Relaxed structures: LaSi2 on GaSb(001)

The contact is strained to fit the semiconductor's face, in one or more orientations, and the learned potential PET-MAD chose the terminations. DFT then relaxed each cell, with the semiconductor's middle held.

A periodic cell with two interfaces (Ga14La14Sb16Si16), relaxed in r2SCAN:
60
Lattice="4.3361 4.3361 0 -4.3361 4.3361 0 1.7076 1.772 42.5011" pbc="T T T"
Ga -2.168 6.504 0.766
Ga 2.168 6.504 0.766
Sb -2.168 4.336 2.3
Sb 2.168 4.336 2.3
Ga 0 4.336 3.833
Ga 0 8.672 3.833
Sb 0 2.168 5.366
Sb 0 6.504 5.366
Ga 2.168 2.247 6.897
Ga 2.168 6.584 6.897
Sb -2.166 4.387 8.49
Sb 2.17 4.387 8.489
Ga 0.002 3.278 9.661
Ga 0.002 7.614 9.661
La -2.167 6.175 11.298
La 2.169 6.175 11.298
Sb 0.001 4.075 12.465
Sb 0.001 8.411 12.465
La -2.17 3.941 15.095
La 2.166 3.941 15.095
Si 0.001 1.767 16.154
Si 0.001 6.103 16.154
Si -0.003 3.931 17.367
Si -0.003 8.267 17.367
La -2.168 6.102 18.534
La 2.168 6.102 18.534
Si 0.001 3.933 19.686
Si 0.001 8.27 19.686
Si -2.168 3.932 20.87
Si 2.168 3.932 20.87
La -0.001 6.1 22.018
La 4.335 6.1 22.018
Si 2.169 3.929 23.168
Si 2.169 8.265 23.168
Si -2.173 6.096 24.35
Si 2.163 6.096 24.35
La -0.002 3.929 25.503
La -0.002 8.265 25.503
Si -2.167 6.102 26.667
Si 2.169 6.102 26.667
Si -0.002 6.097 27.878
Si 4.334 6.097 27.878
La 2.163 3.932 28.94
La 2.164 8.268 28.94
Sb -2.3 6.103 31.564
Sb 2.036 6.103 31.564
La -0.063 3.935 32.73
La -0.063 8.271 32.73
Ga -1.5 6.104 34.371
Ga 2.836 6.104 34.371
Sb 1.728 3.936 35.541
Sb 1.729 8.272 35.542
Ga -0.46 3.94 37.135
Ga 3.876 3.94 37.135
Sb -0.46 6.108 38.668
Sb 3.876 6.108 38.668
Ga 1.708 1.772 40.201
Ga 1.708 6.108 40.201
Sb 1.708 3.94 41.735
Sb 1.708 8.276 41.735
